Relaxed surfaces of Cu6Sn5 (C2/c)

Miller indices refer to the conventional cell with roughly a = 11.0 Å, b = 7.3 Å, c = 9.8 Å, beta = 98.8°. A slab's termination, or an adsorbate's site, needn't be the most stable one. Unless it was free, the lattice is the bulk crystal's, which may come from another functional.

A (112) slab with H added as an adsorbate (36 Cu, 1 H and 30 Sn atoms), relaxed in r2SCAN with the first 38 atoms held:
67
Lattice="6.5878 0 0 0.2214 16.1876 0 0 0 24.384" pbc="T T F"
Sn 4.489 7.274 6.133
Sn 3.115 13.76 6.063
Sn 0.438 10.656 6.173
Sn 1.748 4.088 6.288
Cu 2.459 8.965 6.279
Sn 5.586 0.756 6.351
Cu 0.206 8.218 7.224
Cu 4.691 9.72 7.212
Cu 1.318 1.616 7.33
Cu 2.187 6.611 7.279
Cu 6.037 3.239 7.4
Cu 4.056 4.94 7.382
Cu 2.746 11.349 7.408
Cu 0.874 12.976 7.452
Cu 5.369 14.517 7.489
Cu 3.494 16.096 7.488
Sn 3.642 2.416 8.175
Sn 6.456 5.773 8.183
Sn 5.177 12.03 8.363
Sn 1.064 15.442 8.38
Cu 3.135 13.75 8.7
Sn 2.425 8.986 8.788
Sn 5.656 8.828 9.529
Sn 0.546 2.393 9.745
Cu 5.045 4.109 9.733
Sn 2.965 5.84 9.711
Sn 1.663 11.986 9.92
Sn 4.586 15.524 9.966
Cu 2.834 3.337 10.736
Cu 0.694 4.895 10.778
Cu 0.094 0.05 10.948
Cu 5.363 6.488 10.942
Cu 5.926 11.201 10.912
Cu 4.043 12.927 10.936
Cu 2.179 14.582 10.942
Cu 4.799 1.776 10.972
Cu 3.443 8.082 11.106
Cu 1.304 9.64 11.148
Sn 6.365 13.648 11.914
Sn 2.473 0.992 11.978
Cu 5.681 8.853 12.144
Sn 3.596 10.579 12.134
Sn 1.185 7.129 12.174
Sn 5.093 4.138 12.368
Sn 1.746 4.008 13.056
Cu 1.212 15.438 13.213
Sn 5.529 0.933 13.455
Sn 3.299 13.726 13.498
Sn 4.268 7.176 13.71
Sn 0.495 10.539 13.708
Cu 3.276 -0.002 14.444
Cu 0.858 13.036 14.373
Cu 5.591 14.645 14.401
Cu 1.378 1.573 14.546
Cu 6.674 8.03 14.482
Cu 4.681 9.719 14.472
Cu 2.82 11.353 14.544
Cu 1.939 6.324 14.617
Cu 6.038 3.229 14.701
Cu 3.937 4.721 14.696
Sn 5.142 12.2 15.518
Cu 1.684 3.98 15.589
Sn 2.391 8.864 15.591
Sn 3.749 2.269 15.741
H 0.685 2.629 15.75
Sn 6.219 5.733 15.773
Sn 1.376 15.22 15.843

A (112) slab with H added as an adsorbate (36 Cu, 1 H and 30 Sn atoms), relaxed in r2SCAN with the first 38 atoms held:
67
Lattice="6.5878 0 0 0.2214 16.1876 0 0 0 24.384" pbc="T T F"
Sn 4.489 7.274 6.133
Sn 3.115 13.76 6.063
Sn 0.438 10.656 6.173
Sn 1.748 4.088 6.288
Cu 2.459 8.965 6.279
Sn 5.586 0.756 6.351
Cu 0.206 8.218 7.224
Cu 4.691 9.72 7.212
Cu 1.318 1.616 7.33
Cu 2.187 6.611 7.279
Cu 6.037 3.239 7.4
Cu 4.056 4.94 7.382
Cu 2.746 11.349 7.408
Cu 0.874 12.976 7.452
Cu 5.369 14.517 7.489
Cu 3.494 16.096 7.488
Sn 3.642 2.416 8.175
Sn 6.456 5.773 8.183
Sn 5.177 12.03 8.363
Sn 1.064 15.442 8.38
Cu 3.135 13.75 8.7
Sn 2.425 8.986 8.788
Sn 5.656 8.828 9.529
Sn 0.546 2.393 9.745
Cu 5.045 4.109 9.733
Sn 2.965 5.84 9.711
Sn 1.663 11.986 9.92
Sn 4.586 15.524 9.966
Cu 2.834 3.337 10.736
Cu 0.694 4.895 10.778
Cu 0.094 0.05 10.948
Cu 5.363 6.488 10.942
Cu 5.926 11.201 10.912
Cu 4.043 12.927 10.936
Cu 2.179 14.582 10.942
Cu 4.799 1.776 10.972
Cu 3.443 8.082 11.106
Cu 1.304 9.64 11.148
Sn 2.466 0.984 11.956
Sn 6.382 13.622 11.957
Cu 5.649 8.878 12.149
Sn 1.161 7.153 12.163
Sn 3.559 10.611 12.177
Sn 5.054 4.15 12.348
Sn 1.717 4.013 13.093
Cu 1.254 15.382 13.224
Sn 3.378 13.764 13.398
Sn 5.54 0.936 13.52
Sn 0.485 10.573 13.647
Sn 4.271 7.212 13.722
Cu 1.401 1.674 14.433
Cu 5.591 14.647 14.439
Cu 3.24 0 14.452
Cu 6.663 8.052 14.492
Cu 4.671 9.764 14.499
Cu 0.94 13.122 14.529
Cu 1.94 6.366 14.585
Cu 2.801 11.414 14.642
Cu 6.029 3.258 14.662
Cu 3.933 4.764 14.66
Sn 5.178 12.217 15.505
Cu 1.677 4.026 15.604
Sn 2.372 8.872 15.587
H 1.993 12.473 15.596
Sn 3.694 2.322 15.711
Sn 6.232 5.711 15.759
Sn 1.096 15.619 15.866

A (112) slab with H added as an adsorbate (36 Cu, 1 H and 30 Sn atoms), relaxed in r2SCAN with the first 38 atoms held:
67
Lattice="6.5878 0 0 0.2214 16.1876 0 0 0 24.384" pbc="T T F"
Sn 4.489 7.274 6.133
Sn 3.115 13.76 6.063
Sn 0.438 10.656 6.173
Sn 1.748 4.088 6.288
Cu 2.459 8.965 6.279
Sn 5.586 0.756 6.351
Cu 0.206 8.218 7.224
Cu 4.691 9.72 7.212
Cu 1.318 1.616 7.33
Cu 2.187 6.611 7.279
Cu 6.037 3.239 7.4
Cu 4.056 4.94 7.382
Cu 2.746 11.349 7.408
Cu 0.874 12.976 7.452
Cu 5.369 14.517 7.489
Cu 3.494 16.096 7.488
Sn 3.642 2.416 8.175
Sn 6.456 5.773 8.183
Sn 5.177 12.03 8.363
Sn 1.064 15.442 8.38
Cu 3.135 13.75 8.7
Sn 2.425 8.986 8.788
Sn 5.656 8.828 9.529
Sn 0.546 2.393 9.745
Cu 5.045 4.109 9.733
Sn 2.965 5.84 9.711
Sn 1.663 11.986 9.92
Sn 4.586 15.524 9.966
Cu 2.834 3.337 10.736
Cu 0.694 4.895 10.778
Cu 0.094 0.05 10.948
Cu 5.363 6.488 10.942
Cu 5.926 11.201 10.912
Cu 4.043 12.927 10.936
Cu 2.179 14.582 10.942
Cu 4.799 1.776 10.972
Cu 3.443 8.082 11.106
Cu 1.304 9.64 11.148
Sn 6.355 13.65 11.915
Sn 2.464 0.995 11.96
Cu 5.67 8.839 12.148
Sn 3.592 10.585 12.138
Sn 1.19 7.139 12.168
Sn 5.056 4.12 12.343
Sn 1.748 3.972 13.066
Cu 1.212 15.426 13.188
Sn 5.539 0.962 13.523
Sn 3.285 13.73 13.499
Sn 0.475 10.564 13.685
Sn 4.263 7.195 13.758
Cu 3.247 0.014 14.422
Cu 0.859 13.068 14.392
Cu 5.567 14.652 14.39
Cu 1.354 1.635 14.477
Cu 6.66 8.047 14.493
Cu 4.671 9.736 14.481
Cu 2.803 11.364 14.544
Cu 3.905 4.757 14.635
Cu 1.917 6.374 14.641
Cu 5.994 3.275 14.723
Sn 5.133 12.216 15.516
Cu 1.64 4.021 15.586
Sn 2.363 8.903 15.587
Sn 3.649 2.334 15.692
Sn 6.21 5.701 15.796
Sn 1.244 15.387 15.824
H 5.697 6.232 17.36

A (112) slab with O added as an adsorbate (36 Cu, 1 O and 30 Sn atoms), relaxed in r2SCAN with the first 38 atoms held:
67
Lattice="6.5878 0 0 0.2214 16.1876 0 0 0 24.384" pbc="T T F"
Sn 4.489 7.274 6.133
Sn 3.115 13.76 6.063
Sn 0.438 10.656 6.173
Sn 1.748 4.088 6.288
Cu 2.459 8.965 6.279
Sn 5.586 0.756 6.351
Cu 0.206 8.218 7.224
Cu 4.691 9.72 7.212
Cu 1.318 1.616 7.33
Cu 2.187 6.611 7.279
Cu 6.037 3.239 7.4
Cu 4.056 4.94 7.382
Cu 2.746 11.349 7.408
Cu 0.874 12.976 7.452
Cu 5.369 14.517 7.489
Cu 3.494 16.096 7.488
Sn 3.642 2.416 8.175
Sn 6.456 5.773 8.183
Sn 5.177 12.03 8.363
Sn 1.064 15.442 8.38
Cu 3.135 13.75 8.7
Sn 2.425 8.986 8.788
Sn 5.656 8.828 9.529
Sn 0.546 2.393 9.745
Cu 5.045 4.109 9.733
Sn 2.965 5.84 9.711
Sn 1.663 11.986 9.92
Sn 4.586 15.524 9.966
Cu 2.834 3.337 10.736
Cu 0.694 4.895 10.778
Cu 0.094 0.05 10.948
Cu 5.363 6.488 10.942
Cu 5.926 11.201 10.912
Cu 4.043 12.927 10.936
Cu 2.179 14.582 10.942
Cu 4.799 1.776 10.972
Cu 3.443 8.082 11.106
Cu 1.304 9.64 11.148
Sn 6.361 13.635 11.93
Sn 2.487 0.996 11.986
Sn 1.164 7.143 12.134
Cu 5.671 8.873 12.147
Sn 3.588 10.588 12.137
Sn 5.055 4.142 12.375
Sn 1.698 4.001 13.096
Cu 1.244 15.395 13.173
Sn 5.568 0.942 13.419
Sn 3.311 13.736 13.514
Sn 4.267 7.178 13.702
Sn 0.499 10.581 13.693
Cu 0.884 13.091 14.421
Cu 5.593 14.674 14.403
Cu 3.279 0.029 14.456
Cu 1.425 1.621 14.461
Cu 1.932 6.376 14.536
Cu 6.669 8.048 14.47
Cu 4.692 9.737 14.467
Cu 2.826 11.367 14.55
Cu 6.089 3.225 14.623
Cu 3.943 4.723 14.714
Sn 5.148 12.226 15.525
Sn 2.392 8.884 15.566
Cu 1.565 4.005 15.664
Sn 6.225 5.725 15.741
Sn 1.231 15.471 15.817
Sn 4.165 1.969 16.112
O 3.288 3.786 16.339

A (112) slab with O added as an adsorbate (36 Cu, 1 O and 30 Sn atoms), relaxed in r2SCAN with the first 38 atoms held:
67
Lattice="6.5878 0 0 0.2214 16.1876 0 0 0 24.384" pbc="T T F"
Sn 4.489 7.274 6.133
Sn 3.115 13.76 6.063
Sn 0.438 10.656 6.173
Sn 1.748 4.088 6.288
Cu 2.459 8.965 6.279
Sn 5.586 0.756 6.351
Cu 0.206 8.218 7.224
Cu 4.691 9.72 7.212
Cu 1.318 1.616 7.33
Cu 2.187 6.611 7.279
Cu 6.037 3.239 7.4
Cu 4.056 4.94 7.382
Cu 2.746 11.349 7.408
Cu 0.874 12.976 7.452
Cu 5.369 14.517 7.489
Cu 3.494 16.096 7.488
Sn 3.642 2.416 8.175
Sn 6.456 5.773 8.183
Sn 5.177 12.03 8.363
Sn 1.064 15.442 8.38
Cu 3.135 13.75 8.7
Sn 2.425 8.986 8.788
Sn 5.656 8.828 9.529
Sn 0.546 2.393 9.745
Cu 5.045 4.109 9.733
Sn 2.965 5.84 9.711
Sn 1.663 11.986 9.92
Sn 4.586 15.524 9.966
Cu 2.834 3.337 10.736
Cu 0.694 4.895 10.778
Cu 0.094 0.05 10.948
Cu 5.363 6.488 10.942
Cu 5.926 11.201 10.912
Cu 4.043 12.927 10.936
Cu 2.179 14.582 10.942
Cu 4.799 1.776 10.972
Cu 3.443 8.082 11.106
Cu 1.304 9.64 11.148
Sn 6.359 13.689 11.932
Sn 2.422 0.968 11.956
Sn 3.605 10.581 12.135
Sn 1.194 7.127 12.187
Cu 5.683 8.84 12.151
Sn 5.055 4.167 12.341
Sn 1.708 4.002 13.064
Sn 5.591 0.954 13.364
Cu 1.259 15.403 13.372
Sn 3.308 13.726 13.474
Sn 4.315 7.175 13.744
Sn 0.543 10.522 13.703
Cu 3.307 0.008 14.29
Cu 0.887 13.042 14.296
Cu 5.617 14.683 14.417
Cu 0.128 8.006 14.516
Cu 4.729 9.734 14.486
Cu 2.868 11.361 14.541
Cu 1.398 1.577 14.554
Cu 6.095 3.234 14.595
Cu 2.003 6.324 14.618
Cu 3.989 4.698 14.723
Sn 5.196 12.259 15.469
Cu 1.72 3.958 15.602
Sn 2.43 8.884 15.597
Sn 3.72 2.238 15.707
Sn 6.287 5.658 15.759
Sn 6.463 0.206 16.37
O 4.9 1.306 17.013

A (112) slab with O added as an adsorbate (36 Cu, 1 O and 30 Sn atoms), relaxed in r2SCAN with the first 38 atoms held:
67
Lattice="6.5878 0 0 0.2214 16.1876 0 0 0 24.384" pbc="T T F"
Sn 4.489 7.274 6.133
Sn 3.115 13.76 6.063
Sn 0.438 10.656 6.173
Sn 1.748 4.088 6.288
Cu 2.459 8.965 6.279
Sn 5.586 0.756 6.351
Cu 0.206 8.218 7.224
Cu 4.691 9.72 7.212
Cu 1.318 1.616 7.33
Cu 2.187 6.611 7.279
Cu 6.037 3.239 7.4
Cu 4.056 4.94 7.382
Cu 2.746 11.349 7.408
Cu 0.874 12.976 7.452
Cu 5.369 14.517 7.489
Cu 3.494 16.096 7.488
Sn 3.642 2.416 8.175
Sn 6.456 5.773 8.183
Sn 5.177 12.03 8.363
Sn 1.064 15.442 8.38
Cu 3.135 13.75 8.7
Sn 2.425 8.986 8.788
Sn 5.656 8.828 9.529
Sn 0.546 2.393 9.745
Cu 5.045 4.109 9.733
Sn 2.965 5.84 9.711
Sn 1.663 11.986 9.92
Sn 4.586 15.524 9.966
Cu 2.834 3.337 10.736
Cu 0.694 4.895 10.778
Cu 0.094 0.05 10.948
Cu 5.363 6.488 10.942
Cu 5.926 11.201 10.912
Cu 4.043 12.927 10.936
Cu 2.179 14.582 10.942
Cu 4.799 1.776 10.972
Cu 3.443 8.082 11.106
Cu 1.304 9.64 11.148
Sn 6.386 13.675 11.902
Sn 2.475 0.943 12.011
Sn 1.16 7.151 12.165
Cu 5.644 8.897 12.168
Sn 3.56 10.607 12.233
Sn 5.055 4.134 12.345
Sn 1.711 4.031 13.079
Sn 3.282 13.748 13.292
Cu 1.184 15.452 13.419
Sn 5.518 0.939 13.514
Sn 0.555 10.566 13.646
Sn 4.288 7.254 13.748
Cu 0.807 13.102 14.316
Cu 5.503 14.621 14.316
Cu 1.368 1.66 14.4
Cu 0.112 8.08 14.498
Cu 3.451 16.149 14.505
Cu 1.958 6.386 14.594
Cu 4.727 9.831 14.563
Cu 6.007 3.258 14.66
Cu 3.93 4.775 14.65
Cu 2.782 11.478 14.678
Sn 3.646 2.312 15.645
Cu 1.651 4.012 15.58
Sn 2.419 8.898 15.615
Sn 6.237 5.727 15.728
Sn 5.21 12.267 15.686
Sn 2.188 14.416 16.212
O 3.273 12.628 16.334

A (112) slab (36 Cu and 30 Sn atoms), relaxed in r2SCAN with the first 38 atoms held:
66
Lattice="6.5878 0 0 0.2214 16.1876 0 0 0 24.384" pbc="T T F"
Sn 4.489 7.274 6.133
Sn 3.115 13.76 6.063
Sn 0.438 10.656 6.173
Sn 1.748 4.088 6.288
Cu 2.459 8.965 6.279
Sn 5.586 0.756 6.351
Cu 0.206 8.218 7.224
Cu 4.691 9.72 7.212
Cu 1.318 1.616 7.33
Cu 2.187 6.611 7.279
Cu 6.037 3.239 7.4
Cu 4.056 4.94 7.382
Cu 2.746 11.349 7.408
Cu 0.874 12.976 7.452
Cu 5.369 14.517 7.489
Cu 3.494 16.096 7.488
Sn 3.642 2.416 8.175
Sn 6.456 5.773 8.183
Sn 5.177 12.03 8.363
Sn 1.064 15.442 8.38
Cu 3.135 13.75 8.7
Sn 2.425 8.986 8.788
Sn 5.656 8.828 9.529
Sn 0.546 2.393 9.745
Cu 5.045 4.109 9.733
Sn 2.965 5.84 9.711
Sn 1.663 11.986 9.92
Sn 4.586 15.524 9.966
Cu 2.834 3.337 10.736
Cu 0.694 4.895 10.778
Cu 0.094 0.05 10.948
Cu 5.363 6.488 10.942
Cu 5.926 11.201 10.912
Cu 4.043 12.927 10.936
Cu 2.179 14.582 10.942
Cu 4.799 1.776 10.972
Cu 3.443 8.082 11.106
Cu 1.304 9.64 11.148
Sn 6.358 13.641 11.918
Sn 2.473 0.986 11.958
Cu 5.68 8.865 12.144
Sn 3.592 10.583 12.135
Sn 1.174 7.137 12.167
Sn 5.068 4.144 12.351
Sn 1.713 3.986 13.098
Cu 1.229 15.408 13.183
Sn 5.548 0.934 13.515
Sn 3.3 13.717 13.499
Sn 4.279 7.198 13.703
Sn 0.498 10.556 13.71
Cu 0.874 13.064 14.394
Cu 5.58 14.637 14.391
Cu 3.483 16.184 14.419
Cu 1.385 1.618 14.471
Cu 6.677 8.031 14.493
Cu 4.692 9.733 14.474
Cu 2.825 11.357 14.547
Cu 1.954 6.359 14.596
Cu 6.035 3.246 14.659
Cu 3.933 4.754 14.653
Sn 5.148 12.213 15.524
Cu 1.676 4.008 15.603
Sn 2.398 8.884 15.589
Sn 3.692 2.311 15.692
Sn 6.234 5.696 15.741
Sn 1.241 15.398 15.822

A (112) slab (36 Cu and 30 Sn atoms), relaxed in r2SCAN with the first 38 atoms held:
66
Lattice="6.5878 0 0 0.2214 16.1876 0 0 0 24.384" pbc="T T F"
Sn 4.489 7.274 6.133
Sn 3.115 13.76 6.063
Sn 0.438 10.656 6.173
Sn 1.748 4.088 6.288
Cu 2.459 8.965 6.279
Sn 5.586 0.756 6.351
Cu 0.206 8.218 7.224
Cu 4.691 9.72 7.212
Cu 1.318 1.616 7.33
Cu 2.187 6.611 7.279
Cu 6.037 3.239 7.4
Cu 4.056 4.94 7.382
Cu 2.746 11.349 7.408
Cu 0.874 12.976 7.452
Cu 5.369 14.517 7.489
Cu 3.494 16.096 7.488
Sn 3.642 2.416 8.175
Sn 6.456 5.773 8.183
Sn 5.177 12.03 8.363
Sn 1.064 15.442 8.38
Cu 3.135 13.75 8.7
Sn 2.425 8.986 8.788
Sn 5.656 8.828 9.529
Sn 0.546 2.393 9.745
Cu 5.045 4.109 9.733
Sn 2.965 5.84 9.711
Sn 1.663 11.986 9.92
Sn 4.586 15.524 9.966
Cu 2.834 3.337 10.736
Cu 0.694 4.895 10.778
Cu 0.094 0.05 10.948
Cu 5.363 6.488 10.942
Cu 5.926 11.201 10.912
Cu 4.043 12.927 10.936
Cu 2.179 14.582 10.942
Cu 4.799 1.776 10.972
Cu 3.443 8.082 11.106
Cu 1.304 9.64 11.148
Sn 2.445 0.95 12.01
Sn 6.36 13.693 11.954
Cu 5.676 8.85 12.148
Sn 3.596 10.588 12.132
Sn 1.183 7.135 12.174
Sn 5.065 4.141 12.377
Sn 1.694 3.975 13.09
Sn 5.599 0.958 13.254
Sn 3.31 13.751 13.484
Cu 1.27 15.417 13.472
Sn 4.289 7.172 13.719
Sn 0.543 10.524 13.705
Cu 0.891 13.043 14.305
Cu 3.368 0.052 14.418
Cu 5.61 14.687 14.429
Cu 1.391 1.598 14.53
Cu 6.688 8.016 14.506
Cu 4.717 9.732 14.477
Cu 2.868 11.368 14.539
Cu 1.956 6.342 14.6
Cu 5.996 3.155 14.74
Cu 3.922 4.708 14.689
Sn 5.203 12.246 15.467
Cu 1.653 4 15.612
Sn 2.418 8.874 15.586
Sn 6.229 5.673 15.749
Sn 3.615 2.316 15.832
Sn 6.022 0.524 16.143
